Relaxed point defects in YZrN2 (R-3m)

Each is one defect in a periodic cell, named by the atoms that it adds and removes. Nearby atoms may have rearranged, and its site needn't be the most stable one. Unless it was free, the lattice is the bulk crystal's, which may come from another functional.

O in place of one N atom (N35OY18Zr18), relaxed in r2SCAN:
72
Lattice="10.0035 0 0 -5.0018 -8.6633 0 13.338 7.7007 -10.9615" pbc="T T T"
O 8.341 -0.96 -10.959
N 15.029 -0.96 -10.959
N 16.686 1.91 -10.96
N 11.684 4.832 -10.959
N 14.999 4.832 -10.96
N 18.343 4.815 -10.958
Y 6.653 -1.935 -9.511
Y 10.028 -1.935 -9.514
Y 13.343 -1.923 -9.542
Y 8.341 0.989 -9.513
Y 11.674 0.964 -9.54
Y 15.009 0.965 -9.542
Y 10.008 3.853 -9.542
Y 13.342 3.852 -9.541
Y 16.676 3.853 -9.54
N 5.01 -2.883 -8.063
N 8.341 -2.879 -8.059
N 11.667 -2.882 -8.06
N 6.679 0 -8.059
N 10 -0.002 -8.064
N 8.339 2.882 -8.06
N 13.342 0.004 -8.048
N 11.676 2.889 -8.048
N 15.008 2.889 -8.047
Zr 6.676 -3.852 -6.771
Zr 3.342 -3.846 -6.782
Zr 10.002 -3.849 -6.773
Zr 5.004 -0.955 -6.771
Zr 8.345 -0.958 -6.773
Zr 11.673 -0.957 -6.773
Zr 6.669 1.923 -6.773
Zr 10.01 1.924 -6.773
Zr 13.344 1.928 -6.777
N 1.671 -4.811 -5.48
N 5.002 -4.805 -5.481
N 3.342 -1.929 -5.481
N 6.667 -1.926 -5.48
N 10.008 -1.925 -5.48
N 8.339 0.967 -5.48
N 11.678 0.967 -5.479
N 15.006 0.97 -5.478
N 13.344 3.847 -5.479
Zr 5.003 -2.888 -4.181
Zr 8.337 -2.883 -4.186
Zr 11.676 -2.882 -4.187
Zr 6.673 -0.002 -4.186
Zr 10.002 -0.001 -4.185
Zr 13.343 -0.003 -4.188
Zr 8.344 2.89 -4.187
Zr 11.67 2.893 -4.188
Zr 15.005 2.887 -4.176
N 3.34 -3.847 -2.913
N 6.67 -3.848 -2.911
N 10.007 -3.841 -2.898
N 5.005 -0.963 -2.911
N 8.346 -0.957 -2.895
N 11.668 -0.959 -2.899
N 6.679 1.924 -2.898
N 10.006 1.921 -2.899
N 13.336 1.924 -2.896
Y 1.67 -4.811 -1.419
Y 5.005 -4.811 -1.418
Y 8.339 -4.811 -1.418
Y 3.337 -1.924 -1.418
Y 6.673 -1.923 -1.419
Y 10.006 -1.946 -1.445
Y 5.005 0.964 -1.418
Y 8.319 0.976 -1.446
Y 11.694 0.976 -1.448
N -1.684 -8.662 0
N -3.342 -5.791 0
N 0.004 -5.774 -0.001
